Relaxed point defects in SiNi2Zn3 (Fd-3m)

Each is one defect in a periodic cell, named by the atoms that it adds and removes. Nearby atoms may have rearranged, and its site needn't be the most stable one. Unless it was free, the lattice is the bulk crystal's, which may come from another functional.

One interstitial H atom (HNi16Si8Zn24), relaxed in r2SCAN with the lattice free:
49
Lattice="-5.3164 0 5.3164 5.2989 -0.0164 5.2989 -0.0164 10.6206 -0.0164" pbc="T T T"
Zn -0.668 1.332 1.317
Zn -1.33 3.968 1.991
Ni 0.412 5.711 2.238
Si 0.002 7.959 2.635
Ni -2.282 8.353 3.019
Ni -0.445 10.192 3.02
Zn 1.318 1.315 3.295
Zn 1.978 9.288 3.942
Zn -1.338 1.994 3.964
Zn -3.31 3.968 3.972
Zn 0.667 3.966 3.963
Zn -1.29 5.943 4.012
Zn -3.985 1.332 4.633
Zn 1.326 6.636 4.637
Ni 3.054 4.878 4.874
Ni -0.443 8.364 4.859
Ni -2.282 10.192 4.857
Si -0.038 0.029 5.264
Si 2.639 2.644 5.283
Si -5.299 5.256 5.319
Si -2.667 7.959 5.304
Ni 2.231 0.407 5.69
Ni 0.399 2.24 5.701
Ni -3.064 5.711 5.714
Ni -4.914 7.553 5.704
Zn 3.995 9.323 5.922
Zn -1.338 3.966 5.969
Zn 1.24 8.806 6.541
Zn -2.007 1.315 6.619
Zn -3.991 3.297 6.627
Zn 1.317 4.643 6.618
Zn -0.665 6.636 6.628
Zn 3.481 6.562 6.552
Zn -3.994 9.95 6.624
Zn -1.36 9.288 7.28
H 2.12 7.445 7.421
Ni 0.389 0.407 7.533
Ni 2.226 2.232 7.528
Ni -3.08 7.54 7.538
Si 2.638 -0.001 7.94
Si -0.018 2.644 7.941
Si -2.665 5.298 7.953
Ni -2.261 3.055 8.357
Ni -0.427 4.878 8.355
Zn 1.251 6.562 8.782
Zn -1.348 0.673 9.27
Zn -1.352 7.301 9.267
Zn 0.62 9.323 9.297
Ni -0.431 3.038 10.187
